Relaxed structures: Ca3Ir2B

Films of Ca3Ir2B with (100) faces were cut to different thicknesses. Each has the bulk's composition, and bare surfaces. Indices refer to the conventional cell of the ordered crystal (C2/c). The in-plane lattice was held at the bulk's, and all atoms relaxed.

Ca3Ir2B (C2/c), relaxed in PBEsol:
{"group": "C2/c", "cell": {"a": 9.224, "b": 8.326, "c": 6.877, "beta": 103.59}, "sites": [["B", "4e", 0, 0.2087, 0.25], ["Ca", "4e", 0, 0.121, 0.75], ["Ca", "8f", 0.1774, 0.4343, 0.4826], ["Ir", "8f", 0.1755, 0.2248, 0.1386]]}

Ca3Ir2B (C2/c), relaxed in r2SCAN+D3(BJ)-ATM:
{"group": "C2/c", "cell": {"a": 9.24, "b": 8.357, "c": 6.91, "beta": 103.64}, "sites": [["B", "4e", 0, 0.2099, 0.25], ["Ca", "4e", 0, 0.1203, 0.75], ["Ca", "8f", 0.1772, 0.4337, 0.4835], ["Ir", "8f", 0.1739, 0.2255, 0.1369]]}

The (100) surface of Ca3Ir2B (C2/c), 4.5 Å film, relaxed in r2SCAN:
12
Lattice="6.9202 0 0 0 8.3988 0 0 0 16.182" pbc="T T F"
Ca 5.184 0.872 6.677
Ca 1.724 7.527 6.677
Ir 1.251 1.941 7.082
Ir 4.711 6.458 7.082
B 2.82 1.522 8.091
Ca 2.82 4.234 8.091
Ca 6.28 4.164 8.091
B 6.28 6.877 8.091
Ir 4.389 1.941 9.1
Ir 0.929 6.458 9.1
Ca 0.456 0.872 9.505
Ca 3.916 7.527 9.505

The (100) surface of Ca3Ir2B (C2/c), 4.5 Å film, relaxed in PBEsol:
12
Lattice="6.8773 0 0 0 8.3258 0 0 0 16.182" pbc="T T F"
Ca 5.161 0.856 6.677
Ca 1.722 7.469 6.677
Ir 1.214 1.922 7.115
Ir 4.652 6.403 7.115
B 2.803 1.48 8.091
Ca 6.241 4.148 8.091
Ca 2.803 4.178 8.091
B 6.241 6.846 8.091
Ir 4.391 1.922 9.067
Ir 0.953 6.403 9.067
Ca 0.444 0.856 9.505
Ca 3.883 7.469 9.505

The (100) surface of Ca3Ir2B (C2/c), 9.0 Å film, relaxed in r2SCAN:
24
Lattice="6.9202 0 0 0 8.3988 0 0 0 20.6651" pbc="T T F"
Ca 4.232 1.025 6.483
Ca 0.772 7.374 6.483
Ir 1.499 1.801 6.811
Ir 4.959 6.598 6.811
B 2.674 2.306 8.206
Ca 6.589 3.398 8.201
Ca 3.129 5.001 8.201
B 6.134 6.093 8.206
Ca 1.345 0.512 9.533
Ir 4.09 2.362 9.541
Ir 0.63 6.037 9.541
Ca 4.806 7.887 9.533
Ir 6.1 1.838 11.124
Ca 1.924 3.687 11.132
Ca 5.385 4.711 11.132
Ir 2.64 6.561 11.124
Ca 3.601 0.801 12.464
B 0.596 1.894 12.459
B 4.056 6.505 12.459
Ca 0.141 7.597 12.464
Ir 1.771 2.399 13.854
Ir 5.231 6 13.854
Ca 5.958 3.174 14.182
Ca 2.498 5.225 14.182

The (100) surface of Ca3Ir2B (C2/c), 9.0 Å film, relaxed in PBEsol:
24
Lattice="6.8773 0 0 0 8.3258 0 0 0 20.6651" pbc="T T F"
Ca 4.198 1.051 6.546
Ca 0.76 7.275 6.546
Ir 1.463 1.759 6.837
Ir 4.902 6.567 6.837
B 2.623 2.319 8.222
B 6.062 6.007 8.222
Ca 6.552 3.345 8.252
Ca 3.113 4.981 8.252
Ca 1.378 0.496 9.537
Ca 4.817 7.829 9.537
Ir 4.038 2.35 9.566
Ir 0.599 5.976 9.566
Ir 6.089 1.813 11.099
Ca 1.871 3.666 11.128
Ca 5.31 4.659 11.128
Ir 2.65 6.513 11.099
Ca 3.575 0.818 12.413
B 0.626 1.844 12.443
B 4.065 6.482 12.443
Ca 0.136 7.507 12.413
Ir 1.787 2.404 13.828
Ir 5.225 5.921 13.828
Ca 5.928 3.112 14.119
Ca 2.49 5.214 14.119

The (100) surface of Ca3Ir2B (C2/c), 13.4 Å film, relaxed in r2SCAN:
36
Lattice="6.9202 0 0 0 8.3988 0 0 0 25.1482" pbc="T T F"
Ca 4.209 1.047 6.523
Ca 0.749 7.352 6.523
Ir 1.465 1.761 6.815
Ir 4.925 6.638 6.815
B 2.606 2.288 8.225
Ca 6.59 3.407 8.184
Ca 3.13 4.991 8.184
B 6.066 6.111 8.225
Ir 4.063 2.406 9.513
Ir 0.603 5.993 9.513
Ca 1.387 0.429 9.578
Ca 4.847 7.97 9.578
Ir 6.167 1.954 11.038
Ca 1.768 3.54 11.036
Ca 5.228 4.859 11.036
Ir 2.707 6.445 11.038
Ca 3.91 0.992 12.574
B 0.45 1.741 12.574
B 3.91 6.658 12.574
Ca 0.45 7.407 12.574
Ir 1.653 1.954 14.11
Ca 6.052 3.54 14.112
Ca 2.592 4.859 14.112
Ir 5.113 6.445 14.11
Ca 6.433 0.429 15.57
Ir 3.756 2.406 15.635
Ir 0.296 5.993 15.635
Ca 2.973 7.97 15.57
B 5.214 2.288 16.923
B 1.754 6.111 16.923
Ca 1.23 3.407 16.965
Ca 4.69 4.991 16.965
Ir 6.355 1.761 18.334
Ir 2.895 6.638 18.334
Ca 3.61 1.047 18.625
Ca 0.15 7.352 18.625

The (100) surface of Ca3Ir2B (C2/c), 13.4 Å film, relaxed in PBEsol:
36
Lattice="6.8773 0 0 0 8.3258 0 0 0 25.1482" pbc="T T F"
Ca 4.158 1.075 6.607
Ca 0.719 7.251 6.607
Ir 1.41 1.713 6.868
Ir 4.849 6.613 6.868
Ca 6.537 3.363 8.238
Ca 3.098 4.963 8.238
B 2.537 2.299 8.267
B 5.976 6.027 8.267
Ir 4.008 2.395 9.549
Ir 0.569 5.931 9.549
Ca 1.394 0.421 9.611
Ca 4.833 7.905 9.611
Ir 6.126 1.931 11.038
Ir 2.687 6.394 11.038
Ca 1.734 3.518 11.054
Ca 5.173 4.808 11.054
Ca 3.886 1 12.574
B 0.447 1.711 12.574
B 3.886 6.615 12.574
Ca 0.447 7.326 12.574
Ir 1.646 1.931 14.11
Ca 6.037 3.518 14.094
Ca 2.599 4.808 14.094
Ir 5.084 6.394 14.11
Ca 6.377 0.421 15.537
Ca 2.939 7.905 15.537
Ir 3.764 2.395 15.599
Ir 0.325 5.931 15.599
B 5.234 2.299 16.881
Ca 1.235 3.363 16.91
Ca 4.674 4.963 16.91
B 1.796 6.027 16.881
Ir 6.362 1.713 18.28
Ir 2.923 6.613 18.28
Ca 3.613 1.075 18.541
Ca 0.175 7.251 18.541

The (100) surface of Ca3Ir2B (C2/c), 13.4 Å film, relaxed in r2SCAN+D3(BJ)-ATM:
36
Lattice="6.9105 0 0 0 8.357 0 0 0 25.1482" pbc="T T F"
Ca 4.2 1.048 6.551
Ca 0.744 7.309 6.551
Ir 1.45 1.757 6.83
Ir 4.906 6.6 6.83
B 2.586 2.281 8.244
Ca 6.571 3.387 8.207
Ca 3.116 4.97 8.207
B 6.042 6.076 8.244
Ir 4.044 2.394 9.532
Ir 0.589 5.963 9.532
Ca 1.383 0.427 9.6
Ca 4.838 7.93 9.6
Ir 6.152 1.944 11.045
Ca 1.757 3.524 11.05
Ca 5.213 4.833 11.05
Ir 2.697 6.413 11.045
Ca 3.904 0.993 12.574
B 0.449 1.725 12.574
B 3.904 6.632 12.574
Ca 0.449 7.364 12.574
Ir 1.657 1.944 14.103
Ca 6.052 3.524 14.098
Ca 2.596 4.833 14.098
Ir 5.112 6.413 14.103
Ca 6.426 0.427 15.549
Ca 2.971 7.93 15.549
Ir 3.765 2.394 15.616
Ir 0.309 5.963 15.616
B 5.223 2.281 16.904
Ca 1.238 3.387 16.941
Ca 4.693 4.97 16.941
B 1.767 6.076 16.904
Ir 6.359 1.757 18.318
Ir 2.903 6.6 18.318
Ca 3.609 1.048 18.597
Ca 0.154 7.309 18.597
